Relaxed structures: Fr2AgBiCl6

In Fr2AgBiCl6, one Bi atom in 4 was replaced by Mg or Zn. All runs used one cell of 40 atoms, in which the atoms and the lattice relaxed.

Fr2AgBiCl6 (Fm-3m), relaxed in r2SCAN+SOC:
{"group": "Fm-3m", "cell": {"a": 10.856}, "sites": [["Ag", "4a", 0, 0, 0], ["Bi", "4b", 0, 0, 0.5], ["Cl", "24e", 0, 0, 0.2493], ["Fr", "8c", 0.25, 0.25, 0.25]]}

Mg substituting for Bi in Fr2AgBiCl6 (Fm-3m), 1 in 4, relaxed in r2SCAN (doubtful: a reported test of magnetic order or of stability may not show what is said of it):
{"group": "Pm-3m", "cell": {"a": 10.714}, "sites": [["Ag", "1a", 0, 0, 0], ["Ag", "3c", 0, 0.5, 0.5], ["Bi", "3d", 0, 0, 0.5], ["Cl", "6e", 0, 0, 0.2489], ["Cl", "6f", 0.2609, 0.5, 0.5], ["Cl", "12h", 0, 0.2514, 0.5], ["Fr", "8g", 0.2594, 0.2594, 0.2594], ["Mg", "1b", 0.5, 0.5, 0.5]]}

Mg substituting for Bi in Fr2AgBiCl6 (Fm-3m), 1 in 4, relaxed in PBEsol (doubtful: a reported test of magnetic order or of stability may not show what is said of it):
{"group": "Pm-3m", "cell": {"a": 10.573}, "sites": [["Ag", "1a", 0, 0, 0], ["Ag", "3c", 0, 0.5, 0.5], ["Bi", "3d", 0, 0, 0.5], ["Cl", "6e", 0, 0, 0.247], ["Cl", "6f", 0.2595, 0.5, 0.5], ["Cl", "12h", 0, 0.2536, 0.5], ["Fr", "8g", 0.26, 0.26, 0.26], ["Mg", "1b", 0.5, 0.5, 0.5]]}

Mg substituting for Bi in Fr2AgBiCl6 (Fm-3m), 1 in 4, relaxed in r2SCAN+SOC (doubtful: a reported test of magnetic order or of stability may not show what is said of it):
{"group": "Pm-3m", "cell": {"a": 10.71}, "sites": [["Ag", "1a", 0, 0, 0], ["Ag", "3c", 0, 0.5, 0.5], ["Bi", "3d", 0, 0, 0.5], ["Cl", "6e", 0, 0, 0.2482], ["Cl", "6f", 0.261, 0.5, 0.5], ["Cl", "12h", 0, 0.2521, 0.5], ["Fr", "8g", 0.2594, 0.2594, 0.2594], ["Mg", "1b", 0.5, 0.5, 0.5]]}

Zn substituting for Bi in Fr2AgBiCl6 (Fm-3m), 1 in 4, relaxed in r2SCAN (doubtful: a reported test of magnetic order or of stability may not show what is said of it):
{"group": "Pm-3m", "cell": {"a": 10.697}, "sites": [["Ag", "1a", 0, 0, 0], ["Ag", "3c", 0, 0.5, 0.5], ["Bi", "3d", 0, 0, 0.5], ["Cl", "6e", 0, 0, 0.2489], ["Cl", "6f", 0.2641, 0.5, 0.5], ["Cl", "12h", 0, 0.2518, 0.5], ["Fr", "8g", 0.2601, 0.2601, 0.2601], ["Zn", "1b", 0.5, 0.5, 0.5]]}

Zn substituting for Bi in Fr2AgBiCl6 (Fm-3m), 1 in 4, relaxed in PBEsol (doubtful: a reported test of magnetic order or of stability may not show what is said of it):
{"group": "Pm-3m", "cell": {"a": 10.555}, "sites": [["Ag", "1a", 0, 0, 0], ["Ag", "3c", 0, 0.5, 0.5], ["Bi", "3d", 0, 0, 0.5], ["Cl", "6e", 0, 0, 0.2469], ["Cl", "6f", 0.263, 0.5, 0.5], ["Cl", "12h", 0, 0.2541, 0.5], ["Fr", "8g", 0.2609, 0.2609, 0.2609], ["Zn", "1b", 0.5, 0.5, 0.5]]}

Zn substituting for Bi in Fr2AgBiCl6 (Fm-3m), 1 in 4, relaxed in r2SCAN+SOC (doubtful: a reported test of magnetic order or of stability may not show what is said of it):
{"group": "Pm-3m", "cell": {"a": 10.693}, "sites": [["Ag", "1a", 0, 0, 0], ["Ag", "3c", 0, 0.5, 0.5], ["Bi", "3d", 0, 0, 0.5], ["Cl", "6e", 0, 0, 0.2482], ["Cl", "6f", 0.2641, 0.5, 0.5], ["Cl", "12h", 0, 0.2526, 0.5], ["Fr", "8g", 0.2601, 0.2601, 0.2601], ["Zn", "1b", 0.5, 0.5, 0.5]]}
